Relaxed structures from a DFT study of interstitial Cr at the 90° Shockley partial in Si (Fd-3m)

They can include metastable forms and reference structures, such as a clean host or a free molecule. Learned potentials proposed many of the starting structures, and made any amorphous part.

The defect in the dipole's cell (CrSi576, charge +1, net moment 5 μB), relaxed in r2SCAN:
577
Lattice="18.8602 -18.9094 0.0129 21.0645 18.9094 -0.0214 0 0 15.3992" pbc="T T T"
Si 19.644 -16.15 0.019
Si 21.831 -15.348 0.02
Si 15.075 -12.994 0.014
Si 21.74 -12.991 0.014
Si 17.296 -12.201 0.017
Si 23.924 -12.162 0.013
Si 10.55 -9.859 0.016
Si 17.262 -9.837 0.013
Si 23.899 -9.82 0.009
Si 19.488 -9.055 0.012
Si 19.515 -6.696 0.012
Si 26.127 -6.701 0.001
Si 8.26 -5.883 0.01
Si 15.07 -5.896 0.006
Si 21.743 -5.91 0.009
Si 28.341 -5.94 0.023
Si 21.836 -3.554 0.01
Si 28.387 -3.595 0.033
Si 15.167 -3.53 0.005
Si 3.682 -2.757 0.02
Si 17.44 -2.757 0.006
Si 24.073 -2.781 0.002
Si 17.734 -0.407 0.014
Si 1.085 0.397 0.03
Si 19.972 0.399 -0.004
Si 20.256 2.748 0.007
Si 34.028 2.709 0.015
Si 7.34 2.79 0.002
Si 13.743 2.895 0.017
Si 22.505 3.547 0.007
Si 15.952 3.605 0.008
Si 36.236 3.553 0.004
Si 16.015 5.94 0.01
Si 22.614 5.905 0.005
Si 29.357 5.874 0.016
Si 31.618 6.648 -0.001
Si 18.225 6.71 0.004
Si 24.858 6.681 0.008
Si 24.892 9.048 0.004
Si 11.644 9.062 -0.009
Si 18.248 9.056 0.006
Si 13.849 9.823 0.025
Si 20.456 9.849 -0.001
Si 27.127 9.83 0.014
Si 20.424 12.204 -0.003
Si 27.103 12.206 0.001
Si 16.024 12.935 -0.009
Si 22.632 12.995 -0.005
Si 22.539 15.353 -0.007
Si 18.111 16.131 -0.01
Si 3.351 -0.398 0.081
Si 7.63 0.428 0.072
Si 29.344 3.481 0.057
Si 13.829 12.156 0.057
Si 30.604 -2.88 0.151
Si 13.348 0.613 0.264
Si 31.169 -0.652 0.66
Si 11.135 0.616 1.255
Si 33.367 -0.6 1.672
Si 11.72 -3.424 1.806
Si 10.578 2.867 1.76
Si 16.33 -16.145 1.943
Si 18.53 -15.343 1.945
Si 18.425 -12.987 1.939
Si 25.025 -12.959 1.923
Si 13.902 -12.252 1.938
Si 20.633 -12.197 1.937
Si 13.894 -9.86 1.931
Si 20.598 -9.842 1.934
Si 27.187 -9.82 1.908
Si 16.134 -9.062 1.94
Si 29.405 -9.098 1.927
Si 9.432 -9.039 1.944
Si 22.807 -9.044 1.935
Si 29.402 -6.778 1.935
Si 16.166 -6.686 1.942
Si 22.833 -6.693 1.934
Si 9.436 -6.634 1.93
Si 18.413 -5.909 1.939
Si 25.05 -5.914 1.927
Si 11.688 -5.823 1.87
Si 25.137 -3.561 1.932
Si 4.835 -3.534 1.949
Si 18.513 -3.545 1.942
Si 33.752 -2.897 1.929
Si 20.764 -2.755 1.934
Si 14.057 -2.701 1.909
Si 21.029 -0.403 1.919
Si 27.601 -0.434 1.892
Si 23.296 0.396 1.885
Si 37.719 0.405 1.919
Si 23.612 2.744 1.921
Si 4.077 2.76 1.934
Si 16.965 2.755 1.937
Si 32.752 3.392 1.931
Si 19.191 3.547 1.935
Si 25.905 3.498 1.935
Si 6.228 3.608 1.906
Si 12.712 3.73 1.922
Si 32.725 5.806 1.923
Si 19.295 5.902 1.93
Si 25.984 5.875 1.924
Si 12.734 6.037 1.932
Si 14.949 6.738 1.935
Si 21.519 6.699 1.929
Si 8.343 6.767 1.863
Si 28.267 9.036 1.938
Si 14.954 9.065 1.946
Si 21.555 9.058 1.927
Si 17.153 9.845 1.93
Si 23.779 9.847 1.927
Si 17.12 12.188 1.93
Si 23.756 12.212 1.924
Si 19.312 12.987 1.923
Si 25.979 13.009 1.927
Si 19.216 15.337 1.916
Si 21.4 16.142 1.917
Si 21.088 18.501 1.928
Si 31.596 -6.018 2.021
Si 27.357 -2.793 1.954
Si 7.058 -2.706 1.957
Si 14.528 -0.373 2.01
Si 4.481 0.414 2.001
Si 16.745 0.401 1.962
Si 30.407 2.649 2.036
Si 28.244 6.636 1.968
Si 31.581 -3.693 2.092
Si 6.794 -0.339 2.107
Si 29.841 0.324 2.348
Si 11.234 -0.341 3.463
Si 34.265 0.343 3.691
Si 9.468 3.683 3.696
Si 26.089 -9.072 3.84
Si 12.778 -9.03 3.848
Si 12.792 -6.631 3.825
Si 10.66 -2.648 3.754
Si 24.295 -0.408 3.828
Si 36.575 -0.418 3.786
Si 1.107 0.405 3.848
Si 26.513 0.378 3.787
Si 33.995 2.707 3.834
Si 13.684 2.783 3.828
Si 22.518 3.543 3.849
Si 36.218 3.535 3.838
Si 22.625 5.906 3.849
Si 9.45 6.007 3.765
Si 24.871 6.687 3.847
Si 24.909 9.063 3.846
Si 20.415 12.194 3.849
Si 27.147 12.254 3.847
Si 22.621 12.985 3.847
Si 22.521 15.341 3.842
Si 18.112 16.144 3.838
Si 19.65 -16.146 3.87
Si 21.835 -15.342 3.871
Si 15.068 -13.009 3.859
Si 21.735 -12.992 3.863
Si 17.291 -12.212 3.862
Si 23.927 -12.195 3.858
Si 10.549 -9.868 3.864
Si 23.89 -9.853 3.856
Si 17.264 -9.848 3.86
Si 19.489 -9.061 3.859
Si 19.52 -6.701 3.858
Si 26.092 -6.745 3.852
Si 28.306 -6.043 3.854
Si 15.054 -5.87 3.865
Si 21.745 -5.907 3.857
Si 8.323 -5.803 3.865
Si 28.328 -3.736 3.866
Si 21.846 -3.552 3.854
Si 34.821 -3.612 3.882
Si 15.126 -3.493 3.871
Si 8.311 -3.388 3.855
Si 3.657 -2.766 3.865
Si 24.073 -2.762 3.852
Si 17.419 -2.744 3.868
Si 3.338 -0.406 3.871
Si 17.717 -0.394 3.924
Si 13.43 0.426 3.902
Si 19.986 0.397 3.878
Si 20.268 2.748 3.856
Si 26.986 2.702 3.886
Si 7.295 2.893 3.857
Si 15.901 3.554 3.858
Si 29.36 5.821 3.914
Si 15.992 5.905 3.859
Si 31.611 6.636 3.856
Si 18.207 6.688 3.854
Si 11.642 6.772 3.853
Si 18.238 9.037 3.851
Si 11.638 9.092 3.86
Si 13.857 9.813 3.878
Si 20.445 9.838 3.852
Si 27.149 9.862 3.856
Si 13.844 12.136 3.911
Si 16.021 12.955 3.862
Si 30.464 -2.881 4.024
Si 29.322 3.42 3.981
Si 7.704 0.603 4.124
Si 29.898 -0.64 4.559
Si 9.907 0.607 5.125
Si 27.684 -0.621 5.534
Si 10.445 2.851 5.628
Si 11.71 -3.434 5.74
Si 33.419 -0.435 5.716
Si 37.701 0.396 5.707
Si 8.357 6.747 5.715
Si 21.106 18.509 5.744
Si 16.304 -16.155 5.788
Si 18.511 -15.356 5.793
Si 18.415 -12.998 5.791
Si 25.023 -12.945 5.797
Si 13.943 -12.205 5.784
Si 20.623 -12.208 5.789
Si 20.587 -9.853 5.787
Si 13.916 -9.829 5.771
Si 27.194 -9.83 5.761
Si 22.795 -9.062 5.781
Si 29.399 -9.066 5.795
Si 9.43 -9.046 5.79
Si 16.152 -9.047 5.782
Si 16.181 -6.681 5.779
Si 22.815 -6.716 5.783
Si 29.396 -6.744 5.803
Si 9.434 -6.645 5.786
Si 31.602 -6.006 5.843
Si 18.425 -5.906 5.782
Si 25.025 -5.948 5.777
Si 11.681 -5.831 5.764
Si 4.82 -3.551 5.78
Si 25.084 -3.613 5.781
Si 18.531 -3.548 5.78
Si 27.293 -2.904 5.772
Si 20.781 -2.752 5.781
Si 33.706 -2.797 5.784
Si 7.028 -2.709 5.771
Si 14.017 -2.695 5.819
Si 21.062 -0.403 5.791
Si 4.32 0.408 5.823
Si 16.587 0.407 5.848
Si 23.301 0.404 5.774
Si 16.953 2.749 5.785
Si 4.08 2.772 5.784
Si 23.597 2.753 5.781
Si 19.187 3.54 5.778
Si 25.87 3.531 5.786
Si 32.862 3.511 5.788
Si 6.237 3.63 5.801
Si 12.658 3.584 5.755
Si 12.702 5.929 5.763
Si 19.294 5.898 5.778
Si 25.972 5.896 5.78
Si 32.787 5.883 5.776
Si 14.915 6.694 5.785
Si 21.521 6.689 5.775
Si 28.228 6.665 5.807
Si 14.938 9.033 5.799
Si 21.555 9.049 5.774
Si 28.259 9.051 5.786
Si 17.144 9.815 5.776
Si 23.78 9.835 5.773
Si 17.123 12.157 5.772
Si 23.751 12.2 5.769
Si 19.307 12.986 5.771
Si 25.972 12.994 5.77
Si 19.218 15.343 5.766
Si 21.406 16.146 5.767
Si 31.582 -3.683 5.896
Si 6.528 -0.374 5.884
Si 14.264 -0.334 5.948
Si 30.639 2.679 5.887
Si 31.238 0.373 6.172
Si 9.814 -0.373 7.309
Si 26.766 0.335 7.545
Si 10.408 -2.681 7.597
Si 24.447 -0.412 7.642
Si 34.52 0.371 7.605
Si 9.465 3.675 7.588
Si 9.441 5.998 7.642
Si 19.643 -16.15 7.719
Si 21.83 -15.348 7.72
Si 15.074 -12.995 7.715
Si 21.739 -12.991 7.714
Si 17.295 -12.201 7.717
Si 23.924 -12.162 7.713
Si 10.551 -9.862 7.716
Si 17.263 -9.836 7.713
Si 23.899 -9.821 7.709
Si 12.787 -9.051 7.698
Si 19.489 -9.052 7.712
Si 26.106 -9.04 7.686
Si 12.815 -6.666 7.675
Si 19.519 -6.692 7.712
Si 26.126 -6.701 7.701
Si 8.26 -5.883 7.71
Si 15.071 -5.896 7.706
Si 21.746 -5.903 7.709
Si 28.339 -5.934 7.723
Si 28.383 -3.59 7.732
Si 34.812 -3.636 7.683
Si 8.186 -3.51 7.699
Si 15.168 -3.53 7.705
Si 21.85 -3.544 7.71
Si 3.681 -2.757 7.72
Si 17.442 -2.756 7.706
Si 24.084 -2.754 7.702
Si 17.739 -0.407 7.714
Si 36.728 -0.412 7.664
Si 1.084 0.397 7.73
Si 19.979 0.398 7.697
Si 20.258 2.747 7.707
Si 27.024 2.695 7.668
Si 34.02 2.706 7.714
Si 7.34 2.79 7.702
Si 13.743 2.895 7.717
Si 29.331 3.436 7.74
Si 22.507 3.545 7.706
Si 15.952 3.605 7.707
Si 36.229 3.55 7.705
Si 29.363 5.833 7.718
Si 16.015 5.94 7.709
Si 22.616 5.903 7.704
Si 31.611 6.646 7.698
Si 11.645 6.74 7.683
Si 18.225 6.71 7.703
Si 24.86 6.68 7.706
Si 24.893 9.047 7.703
Si 11.643 9.063 7.691
Si 18.248 9.056 7.704
Si 13.849 9.821 7.724
Si 20.456 9.849 7.699
Si 27.128 9.829 7.712
Si 20.423 12.204 7.696
Si 27.104 12.205 7.7
Si 16.022 12.938 7.688
Si 22.632 12.995 7.695
Si 22.539 15.353 7.693
Si 18.107 16.133 7.689
Si 3.35 -0.398 7.781
Si 7.63 0.428 7.772
Si 13.829 12.153 7.755
Si 30.596 -2.858 7.852
Si 13.347 0.613 7.963
Si 31.14 -0.615 8.351
Si 11.134 0.616 8.955
Si 33.341 -0.611 9.361
Si 11.72 -3.424 9.506
Si 10.578 2.868 9.46
Si 16.326 -16.146 9.642
Si 18.527 -15.344 9.645
Si 18.425 -12.988 9.639
Si 25.025 -12.96 9.623
Si 13.9 -12.253 9.638
Si 20.632 -12.198 9.637
Si 13.894 -9.861 9.63
Si 20.598 -9.842 9.634
Si 27.187 -9.82 9.607
Si 16.134 -9.062 9.64
Si 29.404 -9.096 9.627
Si 9.432 -9.04 9.642
Si 22.806 -9.043 9.635
Si 29.399 -6.775 9.635
Si 16.167 -6.686 9.642
Si 22.834 -6.693 9.633
Si 9.436 -6.635 9.63
Si 18.414 -5.908 9.638
Si 25.049 -5.911 9.626
Si 11.688 -5.823 9.569
Si 25.139 -3.559 9.628
Si 4.835 -3.534 9.648
Si 18.517 -3.544 9.641
Si 33.751 -2.9 9.626
Si 20.769 -2.752 9.632
Si 14.056 -2.701 9.608
Si 21.046 -0.401 9.616
Si 27.607 -0.43 9.587
Si 23.319 0.391 9.567
Si 37.713 0.403 9.613
Si 23.618 2.74 9.619
Si 4.077 2.76 9.634
Si 16.965 2.755 9.637
Si 32.736 3.388 9.629
Si 19.191 3.547 9.633
Si 25.909 3.495 9.612
Si 6.228 3.608 9.605
Si 12.712 3.73 9.622
Si 32.724 5.803 9.619
Si 19.296 5.902 9.629
Si 25.987 5.871 9.62
Si 12.734 6.037 9.631
Si 14.949 6.737 9.635
Si 21.519 6.698 9.627
Si 8.342 6.767 9.562
Si 28.267 9.033 9.636
Si 14.954 9.064 9.645
Si 21.555 9.058 9.626
Si 17.153 9.846 9.629
Si 23.78 9.846 9.625
Si 17.12 12.188 9.626
Si 23.756 12.211 9.623
Si 19.311 12.987 9.622
Si 25.979 13.009 9.625
Si 19.215 15.337 9.613
Si 21.399 16.142 9.615
Si 21.084 18.501 9.626
Si 31.595 -6.02 9.717
Si 27.355 -2.786 9.657
Si 7.058 -2.706 9.656
Si 14.528 -0.373 9.709
Si 4.481 0.414 9.701
Si 16.745 0.402 9.66
Si 30.388 2.651 9.723
Si 28.248 6.633 9.654
Si 31.581 -3.698 9.778
Si 6.793 -0.339 9.807
Si 29.804 0.347 9.992
Si 11.234 -0.341 11.162
Si 34.26 0.335 11.372
Si 9.468 3.683 11.395
Si 26.09 -9.071 11.54
Si 12.778 -9.03 11.546
Si 12.792 -6.631 11.524
Si 24.075 -2.76 11.548
Si 10.659 -2.648 11.454
Si 24.301 -0.407 11.526
Si 36.574 -0.42 11.484
Si 1.105 0.405 11.546
Si 26.52 0.379 11.485
Si 33.989 2.701 11.526
Si 13.685 2.783 11.528
Si 22.52 3.542 11.543
Si 36.213 3.532 11.537
Si 22.626 5.906 11.547
Si 9.45 6.007 11.464
Si 24.872 6.685 11.542
Si 24.909 9.062 11.545
Si 20.415 12.194 11.547
Si 27.147 12.255 11.546
Si 22.621 12.985 11.546
Si 22.521 15.341 11.54
Si 18.114 16.143 11.537
Si 19.65 -16.146 11.569
Si 21.835 -15.342 11.57
Si 15.066 -13.011 11.557
Si 21.736 -12.992 11.562
Si 17.29 -12.214 11.561
Si 23.928 -12.194 11.558
Si 10.549 -9.868 11.562
Si 23.891 -9.852 11.556
Si 17.263 -9.849 11.559
Si 19.489 -9.061 11.558
Si 19.521 -6.701 11.557
Si 26.093 -6.743 11.55
Si 28.306 -6.038 11.556
Si 15.054 -5.87 11.564
Si 21.746 -5.906 11.556
Si 8.323 -5.803 11.563
Si 28.328 -3.729 11.566
Si 21.848 -3.551 11.553
Si 34.825 -3.617 11.574
Si 15.126 -3.493 11.57
Si 8.311 -3.388 11.554
Si 3.656 -2.767 11.564
Si 17.419 -2.743 11.566
Si 3.337 -0.406 11.57
Si 17.717 -0.394 11.621
Si 13.43 0.426 11.601
Si 19.987 0.397 11.569
Si 20.269 2.748 11.555
Si 26.983 2.705 11.571
Si 7.295 2.892 11.557
Si 15.901 3.554 11.557
Si 29.357 5.83 11.608
Si 15.992 5.905 11.559
Si 31.61 6.636 11.551
Si 18.207 6.688 11.553
Si 11.642 6.772 11.552
Si 18.237 9.038 11.55
Si 11.638 9.092 11.558
Si 13.857 9.812 11.577
Si 20.445 9.838 11.551
Si 27.149 9.863 11.551
Si 13.844 12.134 11.607
Si 16.022 12.95 11.56
Si 30.47 -2.887 11.711
Si 29.314 3.433 11.663
Si 7.704 0.602 11.823
Si 29.932 -0.628 12.181
Si 9.908 0.607 12.824
Si 27.718 -0.596 13.234
Si 10.445 2.851 13.328
Si 11.71 -3.434 13.439
Si 33.473 -0.45 13.422
Si 37.702 0.396 13.404
Si 8.357 6.747 13.414
Si 21.107 18.509 13.443
Si 16.305 -16.155 13.485
Si 18.512 -15.356 13.492
Si 18.415 -12.997 13.489
Si 25.024 -12.945 13.496
Si 13.942 -12.209 13.483
Si 20.625 -12.207 13.489
Si 20.589 -9.851 13.486
Si 13.914 -9.832 13.47
Si 27.195 -9.829 13.46
Si 22.798 -9.059 13.48
Si 29.4 -9.067 13.494
Si 9.431 -9.045 13.488
Si 16.15 -9.05 13.481
Si 16.179 -6.682 13.478
Si 22.819 -6.711 13.482
Si 29.399 -6.744 13.501
Si 9.434 -6.644 13.485
Si 31.605 -6.008 13.54
Si 18.424 -5.908 13.481
Si 25.032 -5.941 13.476
Si 11.682 -5.831 13.463
Si 4.82 -3.551 13.48
Si 25.096 -3.603 13.476
Si 18.527 -3.549 13.479
Si 27.309 -2.884 13.478
Si 20.777 -2.754 13.477
Si 33.716 -2.814 13.484
Si 7.028 -2.709 13.471
Si 14.017 -2.695 13.518
Si 21.049 -0.404 13.488
Si 4.32 0.408 13.522
Si 16.586 0.407 13.545
Si 23.283 0.409 13.455
Si 16.952 2.749 13.485
Si 4.081 2.772 13.483
Si 23.593 2.756 13.481
Si 19.187 3.54 13.477
Si 25.868 3.532 13.47
Si 32.866 3.502 13.489
Si 6.237 3.63 13.501
Si 12.658 3.584 13.454
Si 12.703 5.929 13.462
Si 19.293 5.899 13.477
Si 25.967 5.898 13.48
Si 32.783 5.879 13.472
Si 14.915 6.694 13.485
Si 21.521 6.689 13.473
Si 28.22 6.674 13.495
Si 14.937 9.034 13.499
Si 21.555 9.05 13.473
Si 28.257 9.058 13.485
Si 17.145 9.815 13.476
Si 23.78 9.835 13.472
Si 17.123 12.156 13.472
Si 23.751 12.2 13.468
Si 19.307 12.986 13.471
Si 25.972 12.994 13.469
Si 19.219 15.343 13.465
Si 21.406 16.146 13.466
Si 31.585 -3.686 13.586
Si 6.528 -0.374 13.583
Si 14.264 -0.334 13.647
Si 30.628 2.686 13.564
Si 31.285 0.355 13.797
Si 9.814 -0.373 15.009
Cr 29.141 0.863 15.198
Si 10.409 -2.681 15.296
Si 24.36 -0.438 15.344
Si 26.645 0.33 15.269
Si 34.539 0.379 15.314
Si 9.465 3.675 15.287
Si 9.442 5.998 15.341
Si 12.787 -9.051 15.397
Si 26.107 -9.04 15.385
Si 12.814 -6.665 15.375
Si 34.816 -3.64 15.389
Si 8.186 -3.509 15.398
Si 36.743 -0.413 15.367
Si 26.993 2.707 15.375
Si 11.646 6.739 15.383
